Relaxed structures from a DFT study of these cases:
- the reaction [C4H9S]* + Ru(EtCp)2 → EtCp* + [C4H9S]Ru(EtCp) (Ru(EtCp)2 = bis(ethylcyclopentadienyl)ruthenium) at a full inhibitor layer of butanethiol (bound by BuSH + OH* → C4H9S* + H2O; 2.7 per nm²), less one molecule per cell, on amorphous TiO2 with 4.1 OH per nm²
- the reaction O-H* + Ru(EtCp)2 → O-Ru(EtCp)* + EtCpH (Ru(EtCp)2 = bis(ethylcyclopentadienyl)ruthenium) at a full inhibitor layer of butanethiol (bound by BuSH + OH* → C4H9S* + H2O; 2.7 per nm²), less one molecule per cell, on amorphous TiO2 with 4.1 OH per nm²
- the reaction O-H* + Ru(EtCp)2 → O-Ru(EtCp)* + EtCpH (Ru(EtCp)2 = bis(ethylcyclopentadienyl)ruthenium) at a full inhibitor layer of butanethiol (bound by BuSH + OH* → C4H9S* + H2O; 2.7 per nm²) on amorphous TiO2 with 4.1 OH per nm²
- the reaction [C4H9S]* + Ru(EtCp)2 → EtCp* + [C4H9S]Ru(EtCp) (Ru(EtCp)2 = bis(ethylcyclopentadienyl)ruthenium) at a full inhibitor layer of butanethiol (bound by BuSH + OH* → C4H9S* + H2O; 2.7 per nm²) on amorphous TiO2 with 4.1 OH per nm²
- bis(ethylcyclopentadienyl)ruthenium adsorbed on a full inhibitor layer of butanethiol (bound by BuSH + OH* → C4H9S* + H2O; 2.7 per nm²) on amorphous TiO2 with 4.1 OH per nm²
- bis(ethylcyclopentadienyl)ruthenium adsorbed on a full inhibitor layer of butanethiol (bound by BuSH + OH* → C4H9S* + H2O; 2.7 per nm²), less one molecule per cell, on amorphous TiO2 with 4.1 OH per nm²

They can include metastable forms and reference structures, such as a clean host or a free molecule. Learned potentials proposed many of the starting structures, and made any amorphous part.

A slab (C26H48O72RuS3Ti36), relaxed in r2SCAN+rVV10 with the first 47 atoms held:
186
Lattice="13 0 0 -6.5 11.2583 0 0 0 32.5" pbc="T T F"
O 7.145 3.862 6
O -3.152 5.491 6.403
O 4.19 3.112 6.476
O 3.922 0.177 6.751
Ti 8.773 4.061 6.781
O -2.293 8.465 6.923
O 9.6 2.466 7.042
Ti 5.65 3.967 7.07
Ti -2.344 6.75 7.476
Ti 3.905 1.723 7.724
O 5.365 5.664 7.66
Ti -2.189 10.043 7.885
O -0.652 6.258 7.987
Ti 9.406 1.253 8.396
O 8.118 4.448 8.43
O 4.618 8.38 8.356
O 4.009 11.092 8.418
O 5.609 2.754 8.466
O 7.615 0.843 8.588
O 2.293 1.978 8.579
O -0.467 9.516 8.633
O -3.709 9.711 8.83
Ti 5.281 6.845 9.042
O 4.681 0.531 9.054
O -3.212 6.684 9.059
O 7.301 7.459 9.077
O 1.489 4.777 9.332
O 6.505 10.214 9.358
Ti 4.756 9.804 9.48
Ti 6.247 1.338 9.596
Ti 8.244 5.801 9.605
Ti 0.101 5.889 9.558
Ti -5.105 9.102 9.731
O 9.809 2.031 9.945
O 3.756 6.204 9.909
Ti 1.299 1.832 10.098
Ti 0.307 9.35 10.187
O 2.165 9.78 10.227
O -0.526 1.768 10.281
O 6.402 5.481 10.282
O 0.693 7.411 10.531
Ti 2.87 4.807 10.566
O -1.097 5.112 10.661
O 4.293 3.589 10.766
O 5.373 8.192 10.752
O -0.17 11.157 10.923
O 1.778 0.325 10.963
O 6.788 2.585 11.068
Ti 10.989 1.418 11.198
O 8.914 5.05 11.159
O 1.809 3.077 11.344
O -1.36 8.971 11.331
O 4.385 10.723 11.256
Ti 5.801 4.265 11.449
O -4.415 8.711 11.421
Ti -2.44 4.934 11.842
Ti 2.673 10.135 11.947
O 1.958 5.521 12.1
O 8.776 0.708 12.183
O 10.695 3.043 12.168
O 4.669 5.615 12.337
Ti 1.53 7.306 12.289
O 3.139 8.155 12.346
Ti -2.875 8.554 12.307
Ti 5.077 7.528 12.38
O 0.949 9.349 12.444
O -2.415 6.759 12.525
Ti 2.17 0.082 12.721
Ti 7.446 1.842 12.668
Ti -0.743 10.396 12.661
O -2.709 10.538 12.756
O 6.804 6.955 13.003
O 11.924 1.176 13.066
Ti 1.89 3.383 13.22
O 6.278 3.914 13.33
O 6.207 0.781 13.429
O 5.504 8.974 13.507
O 2.219 1.632 13.586
O -5.573 10.328 13.587
O -2.134 4.752 13.787
Ti -1.449 2.966 13.897
O 0.542 6.923 13.873
O 0.282 3.62 13.959
H 0.275 5.995 13.982
Ti 7.322 8.307 14.04
Ti 5.511 10.832 13.965
O 8.34 2.649 14.096
O -3.747 8.179 14.052
O -1.038 9.313 14.149
O 3.592 10.531 14.084
O 3.238 4.048 14.249
Ti 4.743 5.022 14.167
Ti -2.863 6.431 14.42
O 4.277 6.767 14.566
H 7.079 0.336 14.89
Ti 7.462 4.227 15.028
O 8.61 5.594 15.006
O 10.688 2.432 15.37
Ti -0.27 8.256 15.369
O 7.87 0.322 15.46
O -1.577 6.879 15.533
O 1.487 8.838 15.504
H -4.553 10.77 15.505
O 5.917 4.956 15.615
H 4.008 0.779 15.69
O 6.764 7.934 15.71
Ti 2.776 10.06 15.666
Ti 8.973 1.882 15.776
S 12.732 0.268 16.057
Ti 5.009 7.494 16.096
H 1.949 2.021 16.211
H 0.217 4.236 16.372
O 4.101 9.011 16.39
C -5.002 11.182 16.408
O 8.042 3.2 16.499
H 1.827 6.261 16.594
C 3.752 0.971 16.74
H 4.302 3.075 16.712
C 2.243 1.178 16.844
O 9.67 0.346 16.893
H -3.037 8.752 16.868
H 5.622 1.989 17.156
H -4.976 10.407 17.175
H 4.046 0.073 17.288
C 4.548 2.16 17.256
H 10.516 0.361 17.369
C 0.233 4.119 17.459
S -0.73 9.127 17.472
H 0.127 3.054 17.673
H 2.384 4.13 17.685
C 1.68 6.164 17.679
H 8.336 7.139 17.674
H -2.199 6.571 17.84
C -2.481 8.695 17.807
H 1.965 1.442 17.87
H -0.647 4.632 17.859
H 0.75 6.695 17.924
C 1.517 4.695 18.04
S 4.48 6.277 17.976
H 2.761 7.96 18.201
H 4.343 2.349 18.313
H 10.93 2.315 18.389
H 9.047 4.862 18.421
C 2.798 6.893 18.406
C -2.671 7.337 18.461
H -2.861 9.487 18.458
C 8.848 7.005 18.635
H 4.31 9.762 18.746
H 8.251 2.105 18.84
H 6.674 9.592 18.837
H 1.512 4.595 19.132
C 8.634 5.583 19.129
H 0.092 0.06 19.193
H 7.573 5.354 19.248
C 10.429 2.337 19.348
H 8.389 7.721 19.326
H -2.161 7.319 19.43
H 2.706 6.761 19.487
H 1.729 9.86 19.546
C 9.021 2.245 19.582
C 6.937 10.354 19.575
H -4.973 10.38 19.653
C 3.964 9.936 19.754
H 0.119 2.188 20.093
H 9.126 5.413 20.091
C 2.6 9.967 20.178
H -0.238 3.842 20.526
Ru 10.016 0.627 20.637
C 11.09 2.546 20.604
C -0.449 2.801 20.799
C 6.299 10.049 20.923
C 4.805 10.12 20.899
C 8.803 2.397 20.982
H 6.597 9.041 21.241
H 7.845 2.374 21.479
C 10.072 2.577 21.611
C 2.588 10.167 21.592
H 6.681 10.733 21.684
C 3.944 10.268 22.033
C 0.035 2.547 22.221
H 1.709 10.241 22.215
H 1.12 2.643 22.288
H -0.245 1.544 22.549
H 10.237 2.711 22.669
H -0.404 3.26 22.921
H 4.27 10.42 23.051

A slab (C26H48O72RuS3Ti36), relaxed in r2SCAN+rVV10 with the first 47 atoms held:
186
Lattice="13 0 0 -6.5 11.2583 0 0 0 32.5" pbc="T T F"
O 7.145 3.862 6
O -3.152 5.491 6.403
O 4.19 3.112 6.476
O 3.922 0.177 6.751
Ti 8.773 4.061 6.781
O -2.293 8.465 6.923
O 9.6 2.466 7.042
Ti 5.65 3.967 7.07
Ti -2.344 6.75 7.476
Ti 3.905 1.723 7.724
O 5.365 5.664 7.66
Ti -2.189 10.043 7.885
O -0.652 6.258 7.987
Ti 9.406 1.253 8.396
O 8.118 4.448 8.43
O 4.618 8.38 8.356
O 4.009 11.092 8.418
O 5.609 2.754 8.466
O 7.615 0.843 8.588
O 2.293 1.978 8.579
O -0.467 9.516 8.633
O -3.709 9.711 8.83
Ti 5.281 6.845 9.042
O 4.681 0.531 9.054
O -3.212 6.684 9.059
O 7.301 7.459 9.077
O 1.489 4.777 9.332
O 6.505 10.214 9.358
Ti 4.756 9.804 9.48
Ti 6.247 1.338 9.596
Ti 8.244 5.801 9.605
Ti 0.101 5.889 9.558
Ti -5.105 9.102 9.731
O 9.809 2.031 9.945
O 3.756 6.204 9.909
Ti 1.299 1.832 10.098
Ti 0.307 9.35 10.187
O 2.165 9.78 10.227
O -0.526 1.768 10.281
O 6.402 5.481 10.282
O 0.693 7.411 10.531
Ti 2.87 4.807 10.566
O -1.097 5.112 10.661
O 4.293 3.589 10.766
O 5.373 8.192 10.752
O -0.17 11.157 10.923
O 1.778 0.325 10.963
O 6.785 2.581 11.066
Ti 10.989 1.417 11.194
O 8.91 5.044 11.157
O 1.808 3.081 11.34
O -1.369 8.973 11.303
O 4.379 10.723 11.254
O -4.406 8.735 11.43
Ti 5.8 4.267 11.452
Ti -2.446 4.94 11.839
Ti 2.67 10.138 11.952
O 1.962 5.522 12.097
O 8.77 0.712 12.184
O 10.697 3.045 12.157
Ti 1.533 7.305 12.283
Ti -2.855 8.566 12.314
O 4.674 5.616 12.359
Ti 5.08 7.527 12.375
O 3.139 8.152 12.361
O 0.942 9.35 12.436
O -2.427 6.761 12.524
Ti -0.745 10.411 12.642
Ti 2.163 0.08 12.73
Ti 7.443 1.852 12.674
O -2.702 10.57 12.736
O 6.808 6.97 12.98
O 11.917 1.165 13.071
Ti 1.881 3.386 13.215
O 6.307 3.908 13.313
O 6.217 0.772 13.439
O 5.501 8.988 13.495
O 2.203 1.638 13.577
O -5.549 10.33 13.65
O -2.172 4.75 13.788
Ti -1.46 2.978 13.884
O 0.263 3.635 13.938
H 0.254 5.967 13.944
O 0.53 6.895 13.853
Ti 7.332 8.324 14.016
Ti 5.504 10.837 13.978
O 8.342 2.631 14.115
O -3.751 8.185 14.055
O -1.095 9.247 14.07
O 3.571 10.524 14.09
O 3.231 4.043 14.243
Ti 4.749 4.995 14.19
Ti -2.893 6.435 14.421
O 4.313 6.723 14.657
H 7.087 0.338 14.892
Ti 7.475 4.198 15.039
O 8.573 5.614 15.013
Ti -0.281 8.243 15.304
O 10.704 2.412 15.36
O 1.482 8.849 15.42
O 7.862 0.322 15.484
O -1.597 6.885 15.523
O 5.892 4.789 15.643
O 6.765 7.971 15.689
Ti 2.757 10.072 15.669
Ti 8.988 1.87 15.801
S 12.669 0.375 16.041
H 0.836 5.253 16.068
Ti 5.039 7.547 16.142
H -4.859 10.245 16.097
H 3.395 0.565 16.213
H 2.342 1.963 16.282
O 4.066 9.018 16.449
O 8.093 3.205 16.526
H -3.007 8.863 16.811
O 9.645 0.368 16.933
C 2.867 1.233 16.907
H 0.582 3.718 16.886
C -5.477 10.723 16.859
C 0.721 4.79 17.053
H 4.543 2.587 17.23
H 2.191 7.081 17.162
H 10.499 0.414 17.403
H 2.834 4.654 17.428
S -0.684 9.18 17.382
H -0.193 5.183 17.505
H 7.064 9.936 17.461
C 1.855 0.42 17.706
H 11.509 2.516 17.697
H 8.299 7.343 17.74
C -2.438 8.814 17.743
C 3.883 1.931 17.802
H -2.259 6.678 17.838
C 1.945 5.076 17.907
S 4.956 6.358 18.102
C 2.155 6.566 18.131
H 1.193 1.076 18.28
H 4.507 1.199 18.322
C -2.67 7.488 18.445
H -2.773 9.638 18.375
H -4.113 11.072 18.448
H 4.805 9.941 18.454
H 3.388 2.546 18.557
H 8.885 5.084 18.56
H 1.29 6.988 18.66
C -4.157 7.24 18.687
C 11.333 2.649 18.754
H 2.182 9.76 18.772
H 9.097 2.603 18.935
H 1.853 4.58 18.88
C 3.408 6.905 18.922
H 3.488 7.973 19.111
C 8.589 5.859 19.271
C 10.062 2.706 19.409
H -2.126 7.476 19.397
H -4.557 8.014 19.355
H 7.534 5.712 19.506
C 4.763 10.257 19.487
H 0.411 2.86 19.569
H 1.632 11.175 19.621
C -0.654 2.844 19.744
C 2.148 10.221 19.763
H 3.406 6.392 19.888
H 6.925 10.406 20.066
Ru 11.201 1.056 20.244
H 9.173 5.708 20.182
C 3.556 10.444 20.244
H 0.348 9.144 20.285
C 5.884 10.483 20.344
H 7.46 2.936 20.628
C 1.334 9.34 20.708
C 10.279 2.944 20.806
H 1.831 8.383 20.882
C -1.303 3.025 21.003
H 7.999 1.436 21.389
C 7.891 2.513 21.538
C 3.954 10.783 21.58
C 5.383 10.805 21.642
H 1.199 9.822 21.678
C 9.236 3.149 21.86
H -0.814 3.187 21.953
H 9.097 4.227 22.005
H 7.179 2.678 22.347
H 3.286 10.985 22.405
H 5.977 11.028 22.516
H 9.617 2.763 22.81

A slab (C12H30O72S3Ti36), relaxed in r2SCAN+rVV10 with the first 47 atoms held:
153
Lattice="13 0 0 -6.5 11.2583 0 0 0 27.5" pbc="T T F"
O 7.145 3.862 6
O -3.152 5.491 6.403
O 4.19 3.112 6.476
O 3.922 0.177 6.751
Ti 8.773 4.061 6.781
O -2.293 8.465 6.923
O 9.6 2.466 7.042
Ti 5.65 3.967 7.069
Ti -2.344 6.75 7.476
Ti 3.905 1.723 7.724
O 5.365 5.664 7.66
Ti -2.189 10.043 7.885
O -0.652 6.258 7.987
Ti 9.406 1.253 8.396
O 8.118 4.448 8.43
O 4.618 8.38 8.356
O 4.009 11.092 8.418
O 5.609 2.754 8.466
O 7.615 0.843 8.588
O 2.293 1.978 8.579
O -0.467 9.516 8.633
O -3.709 9.711 8.83
Ti 5.281 6.845 9.042
O 4.681 0.531 9.054
O -3.212 6.684 9.059
O 7.301 7.459 9.077
O 1.489 4.777 9.332
O 6.505 10.214 9.357
Ti 4.756 9.804 9.48
Ti 6.247 1.338 9.596
Ti 8.244 5.801 9.605
Ti 0.101 5.889 9.558
Ti -5.105 9.102 9.731
O 9.809 2.031 9.945
O 3.756 6.204 9.909
Ti 1.299 1.832 10.098
Ti 0.307 9.35 10.187
O 2.165 9.78 10.227
O -0.526 1.768 10.281
O 6.402 5.481 10.282
O 0.693 7.411 10.531
Ti 2.87 4.807 10.566
O -1.097 5.112 10.661
O 4.293 3.589 10.766
O 5.373 8.192 10.752
O -0.17 11.157 10.923
O 1.778 0.325 10.963
O 6.785 2.579 11.074
Ti 10.99 1.418 11.195
O 8.91 5.042 11.156
O 1.804 3.087 11.333
O -1.361 8.97 11.32
O 4.381 10.725 11.254
O -4.421 8.728 11.43
Ti 5.802 4.264 11.452
Ti -2.443 4.932 11.836
Ti 2.674 10.132 11.941
O 1.962 5.519 12.103
O 8.778 0.702 12.195
O 10.695 3.039 12.166
O 4.678 5.623 12.341
Ti 1.535 7.31 12.288
Ti -2.87 8.562 12.303
Ti 5.09 7.536 12.384
O 3.143 8.16 12.354
O 0.948 9.342 12.44
O -2.427 6.761 12.511
Ti 2.181 0.097 12.727
Ti 7.446 1.837 12.677
Ti -0.739 10.398 12.661
O -2.701 10.55 12.741
O 6.811 6.974 13.002
O 11.936 1.173 13.068
Ti 1.898 3.416 13.207
O 6.283 3.915 13.331
O 6.222 0.767 13.447
O 5.528 9.013 13.474
O 2.265 1.664 13.553
O -5.537 10.361 13.654
O -2.128 4.756 13.776
Ti -1.44 2.975 13.89
O 0.555 6.917 13.875
O 0.292 3.622 13.953
H 0.279 5.991 13.975
Ti 7.337 8.334 14.032
Ti 5.521 10.848 13.984
O 8.335 2.633 14.113
O -3.738 8.187 14.051
O -1.057 9.299 14.132
O 3.607 10.542 14.128
O 3.233 4.088 14.247
Ti 4.755 5.036 14.174
Ti -2.867 6.433 14.407
O 4.317 6.788 14.577
H 7.078 0.331 14.966
Ti 7.469 4.219 15.036
O 8.607 5.593 14.989
O 10.702 2.435 15.359
Ti -0.27 8.252 15.352
O 7.872 0.328 15.53
O -1.574 6.869 15.511
O 1.477 8.869 15.478
O 5.926 4.939 15.623
H 4.558 2.297 15.661
O 6.77 7.982 15.7
Ti 2.78 10.07 15.696
Ti 8.989 1.889 15.794
H -4.679 10.463 15.811
H 2.132 1.745 15.919
S 12.707 0.319 16.083
Ti 5.029 7.514 16.121
H -2.506 11.211 16.141
H 0.187 4.855 16.312
O 4.071 8.988 16.445
O 8.079 3.216 16.517
C -5.098 11.104 16.586
C 4.668 1.916 16.681
C 2.271 1.084 16.777
H 5.712 1.637 16.838
H -3.05 8.65 16.821
O 9.739 0.376 16.905
C 3.751 0.719 16.889
H 1.884 6.712 16.888
H 10.685 0.395 17.137
H 0.259 3.318 17.167
C 0.347 4.399 17.293
H 2.508 4.375 17.26
H 4.439 2.737 17.367
H 8.41 6.873 17.535
S -0.759 9.075 17.459
H -5.191 10.509 17.497
H 1.947 1.642 17.66
H -2.138 6.5 17.847
C -2.505 8.611 17.767
H 3.954 0.262 17.861
H -0.468 4.732 17.941
C 1.701 4.803 17.864
C 1.851 6.319 17.913
S 4.658 6.235 17.994
H 0.961 6.758 18.381
C -2.672 7.253 18.43
H -2.911 9.398 18.407
C 8.856 6.86 18.536
H 9.186 4.722 18.578
C 3.061 6.836 18.677
H 3.076 7.926 18.694
H 1.819 4.392 18.873
H 8.311 7.613 19.118
H 7.613 5.209 19.202
C 8.668 5.486 19.162
H -2.211 7.273 19.424
H 3.041 6.479 19.71
H 9.066 5.458 20.179

A slab (C26H48O72RuS3Ti36), relaxed in r2SCAN+rVV10 with the first 47 atoms held:
186
Lattice="13 0 0 -6.5 11.2583 0 0 0 32.5" pbc="T T F"
O 7.145 3.862 6
O -3.152 5.491 6.403
O 4.19 3.112 6.476
O 3.922 0.177 6.751
Ti 8.773 4.061 6.781
O -2.293 8.465 6.923
O 9.6 2.466 7.042
Ti 5.65 3.967 7.07
Ti -2.344 6.75 7.476
Ti 3.905 1.723 7.724
O 5.365 5.664 7.66
Ti -2.189 10.043 7.885
O -0.652 6.258 7.987
Ti 9.406 1.253 8.396
O 8.118 4.448 8.43
O 4.618 8.38 8.356
O 4.009 11.092 8.418
O 5.609 2.754 8.466
O 7.615 0.843 8.588
O 2.293 1.978 8.579
O -0.467 9.516 8.633
O -3.709 9.711 8.83
Ti 5.281 6.845 9.042
O 4.681 0.531 9.054
O -3.212 6.684 9.059
O 7.301 7.459 9.077
O 1.489 4.777 9.332
O 6.505 10.214 9.358
Ti 4.756 9.804 9.48
Ti 6.247 1.338 9.596
Ti 8.244 5.801 9.605
Ti 0.101 5.889 9.558
Ti -5.105 9.102 9.731
O 9.809 2.031 9.945
O 3.756 6.204 9.909
Ti 1.299 1.832 10.098
Ti 0.307 9.35 10.187
O 2.165 9.78 10.227
O -0.526 1.768 10.281
O 6.402 5.481 10.282
O 0.693 7.411 10.531
Ti 2.87 4.807 10.566
O -1.097 5.112 10.661
O 4.293 3.589 10.766
O 5.373 8.192 10.752
O -0.17 11.157 10.923
O 1.778 0.325 10.963
O 6.784 2.557 11.128
Ti 10.983 1.421 11.192
O 8.88 5.034 11.156
O 1.814 3.083 11.334
O -1.381 8.973 11.257
O 4.392 10.72 11.256
Ti 5.814 4.234 11.438
O -4.386 8.814 11.449
Ti -2.461 4.952 11.817
Ti 2.675 10.15 11.95
O 10.671 3.056 12.133
O 1.948 5.519 12.098
O 8.806 0.73 12.183
O 4.652 5.597 12.314
Ti 1.524 7.304 12.285
O 3.126 8.143 12.312
Ti -2.802 8.599 12.329
Ti 5.064 7.514 12.36
O 0.935 9.355 12.444
O -2.482 6.773 12.492
Ti -0.704 10.461 12.645
Ti 2.166 0.067 12.716
O -2.663 10.648 12.727
Ti 7.509 1.858 12.775
O 6.783 6.929 13.013
O 11.903 1.189 13.057
Ti 1.874 3.384 13.207
O 6.214 3.89 13.371
O 5.509 8.975 13.436
O 6.333 0.707 13.519
O 2.186 1.63 13.566
O -2.147 4.778 13.738
O -5.585 10.355 13.657
Ti -1.466 2.998 13.849
O 0.269 3.64 13.939
O 0.567 6.912 13.902
O -1.234 9.096 13.917
Ti 5.478 10.821 13.899
H 0.286 5.987 13.994
Ti 7.303 8.31 14.021
O 3.558 10.446 13.983
Ti 4.687 5.042 14.128
O -3.801 8.154 14.076
O 8.36 2.665 14.187
O 3.198 4.048 14.268
Ti -2.922 6.424 14.401
O 4.183 6.792 14.513
Ti 7.367 4.241 15.023
O 8.64 5.52 15.078
Ti -0.399 8.26 15.251
O 10.722 2.541 15.35
O 1.296 9.017 15.402
O -1.595 6.817 15.507
O 5.863 5.176 15.576
Ti 2.8 9.943 15.584
O 6.71 7.962 15.694
H -4.855 10.605 15.769
H 3.749 0.553 15.887
H 1.71 1.935 16.047
S 12.429 0.219 16.077
Ti 9.074 2.1 16.082
Ti 5.009 7.358 16.062
H 0.477 4.548 16.17
O 8.824 0.324 16.274
O 3.994 8.831 16.411
H 4.056 2.988 16.52
O 7.679 3.218 16.497
C -5.332 11.172 16.567
C 1.933 1.206 16.83
H 1.914 6.642 16.796
H -3.414 9.078 16.78
C 3.435 0.938 16.866
H 5.325 1.954 17.182
C 4.255 2.17 17.216
C 0.296 4.463 17.243
H -2.815 7.52 17.326
S -1.065 9.154 17.326
H 0.056 3.413 17.44
H -0.585 5.072 17.464
C -2.796 8.59 17.538
H -5.36 10.543 17.457
H 3.655 0.139 17.58
H 10.919 2.546 17.629
H 2.396 4.361 17.71
H 1.606 1.65 17.778
O 9.971 2.455 17.782
H 9.973 5.208 17.918
C 1.775 6.414 17.862
C 1.514 4.923 18.031
S 4.562 6.213 18.051
H 4.019 2.537 18.22
H 0.89 6.98 18.184
H 9.976 0.241 18.404
H 7.402 4.531 18.365
H 7.541 8.839 18.412
C 2.978 6.932 18.638
H 3.047 8.017 18.571
H 8.202 7.26 18.68
H -0.584 1.191 18.752
C 9.533 5.037 18.893
C -3.358 8.841 18.929
C 8.167 4.649 19.116
H 1.389 4.705 19.101
C -4.775 8.285 19.062
H -3.349 9.912 19.162
C 9.845 0.27 19.483
H 7.596 0.728 19.578
H -0.7 5.098 19.646
H 2.894 6.656 19.694
H -2.708 8.364 19.673
C 12.311 1.066 19.837
Ru 9.453 3 19.771
C 8.588 0.971 19.938
H 3.408 10.491 19.853
H 12.632 0.029 20.018
H -1.338 6.665 20.04
C -2.77 5.11 20.123
C 10.864 1.15 20.18
H 1.255 1.92 20.249
C -1.374 5.609 20.335
H -0.08 3.066 20.375
C 8.02 4.45 20.511
H 6.686 7.924 20.543
C 7.71 8.299 20.493
C 0.219 2.036 20.574
H -5.274 9.31 20.912
H 7.108 4.159 21.01
C 9.292 4.691 21.129
H 8.332 7.668 21.135
C 8.845 1.557 21.205
C 10.273 1.691 21.332
H 0.191 1.876 21.654
C -0.875 5.467 21.766
H 0.162 5.796 21.841
H 8.118 1.853 21.947
H -0.921 4.43 22.103
H 10.787 2.165 22.156
H 9.5 4.619 22.186
H -1.467 6.073 22.455

A slab (C19H38O72RuS3Ti36), relaxed in r2SCAN+rVV10 with the first 47 atoms held:
169
Lattice="13 0 0 -6.5 11.2583 0 0 0 32.5" pbc="T T F"
O 7.145 3.862 6
O -3.152 5.491 6.403
O 4.19 3.112 6.476
O 3.922 0.177 6.751
Ti 8.773 4.061 6.781
O -2.293 8.465 6.923
O 9.6 2.466 7.042
Ti 5.65 3.967 7.07
Ti -2.344 6.75 7.476
Ti 3.905 1.723 7.724
O 5.365 5.664 7.66
Ti -2.189 10.043 7.885
O -0.652 6.258 7.987
Ti 9.406 1.253 8.396
O 8.118 4.448 8.43
O 4.618 8.38 8.356
O 4.009 11.092 8.418
O 5.609 2.754 8.466
O 7.615 0.843 8.588
O 2.293 1.978 8.579
O -0.467 9.516 8.633
O -3.709 9.711 8.83
Ti 5.281 6.845 9.042
O 4.681 0.531 9.054
O -3.212 6.684 9.059
O 7.301 7.459 9.077
O 1.489 4.777 9.332
O 6.505 10.214 9.358
Ti 4.756 9.804 9.48
Ti 6.247 1.338 9.596
Ti 8.244 5.801 9.605
Ti 0.101 5.889 9.558
Ti -5.105 9.102 9.731
O 9.809 2.031 9.945
O 3.756 6.204 9.909
Ti 1.299 1.832 10.098
Ti 0.307 9.35 10.187
O 2.165 9.78 10.227
O -0.526 1.768 10.281
O 6.402 5.481 10.282
O 0.693 7.411 10.531
Ti 2.87 4.807 10.566
O -1.097 5.112 10.661
O 4.293 3.589 10.766
O 5.373 8.192 10.752
O -0.17 11.157 10.923
O 1.778 0.325 10.963
O 6.776 2.554 11.141
Ti 10.984 1.427 11.197
O 8.893 5.039 11.157
O -1.396 8.974 11.232
O 1.816 3.078 11.337
O 4.383 10.734 11.25
Ti 5.813 4.237 11.439
O -4.386 8.813 11.444
Ti -2.454 4.955 11.83
Ti 2.671 10.15 11.953
O 1.948 5.521 12.089
O 8.784 0.734 12.206
O 10.657 3.057 12.158
O 4.646 5.589 12.307
Ti 1.516 7.298 12.284
O 3.118 8.147 12.311
Ti -2.799 8.597 12.322
Ti 5.058 7.513 12.362
O 0.924 9.357 12.427
O -2.47 6.77 12.506
Ti -0.713 10.457 12.631
Ti 2.159 0.053 12.716
O -2.669 10.646 12.719
Ti 7.483 1.854 12.794
O 6.771 6.919 13.014
O 11.91 1.196 13.06
Ti 1.867 3.357 13.207
O 6.225 3.908 13.384
O 5.509 8.963 13.449
O 6.299 0.708 13.516
O 2.169 1.61 13.583
O -5.586 10.338 13.658
O -2.144 4.78 13.771
Ti -1.473 2.992 13.868
O 0.259 3.634 13.929
O 0.515 6.866 13.864
O -1.25 9.07 13.869
O 3.573 10.445 13.946
Ti 5.494 10.82 13.898
H 0.251 5.935 13.95
Ti 7.288 8.287 14.044
Ti 4.676 5.035 14.119
O -3.812 8.151 14.071
O 3.2 4.031 14.247
O 8.287 2.641 14.265
Ti -2.923 6.441 14.409
O 4.17 6.787 14.478
O 8.595 5.548 15.017
Ti 7.347 4.266 15.052
Ti -0.394 8.259 15.211
O 1.339 8.954 15.263
O 10.706 2.494 15.37
Ti 2.801 9.911 15.529
O 5.833 5.162 15.598
O -1.651 6.888 15.565
O 6.692 7.914 15.71
H -4.807 10.713 15.763
Ti 4.958 7.338 16.049
S 12.425 0.193 16.075
Ti 9.077 2.039 16.064
O 8.798 0.279 16.21
H 1.648 1.98 16.156
H 0.261 4.434 16.172
H 3.772 0.618 16.279
O 3.992 8.829 16.387
H 3.828 3.146 16.595
O 7.719 3.27 16.594
C -5.333 11.191 16.589
H 1.65 6.514 16.673
C 1.83 1.257 16.957
C 3.339 1.108 17.159
C 0.016 4.408 17.236
S -0.822 9.415 17.18
H -3.169 9.832 17.241
H -2.851 8.112 17.268
H 5.127 2.3 17.442
C 4.044 2.435 17.395
H -0.883 5.013 17.371
H -5.359 10.493 17.426
H -0.229 3.371 17.478
H 7.776 6.678 17.54
C -2.538 9.067 17.689
C 1.491 6.391 17.754
H 1.368 1.667 17.862
O 9.673 2.354 17.89
H 2.073 4.328 17.854
S 4.266 6.146 17.923
H 3.537 0.446 18.007
H -2.601 6.172 17.975
H 0.628 7.013 18.023
H 10.596 2.255 18.142
C 1.184 4.931 18.058
H 3.729 2.898 18.333
Ru 8.584 4.067 18.337
C 8.184 6.133 18.381
H 2.801 8.014 18.362
C 2.709 6.936 18.49
C 9.581 5.86 18.61
H -4.767 8.582 19.047
H 0.978 4.829 19.131
C -2.67 9.075 19.207
C 7.446 5.497 19.418
H 6.371 5.48 19.504
H -4.451 10.237 19.527
H -1.296 4.414 19.599
H 2.633 6.722 19.559
H -2.229 8.154 19.606
H -2.08 9.898 19.623
C -4.12 9.203 19.673
C 9.715 5.086 19.817
C 8.388 4.841 20.288
C -2.001 4.61 20.412
H 10.363 2.563 20.744
H -1.558 5.427 20.997
H 8.127 4.23 21.14
C -4.296 8.804 21.131
C 10.853 3.373 21.29
H -4.038 7.751 21.271
H 7.673 8.941 21.464
H -1.172 3.019 21.626
H -3.65 9.396 21.783
H 10.255 3.583 22.178
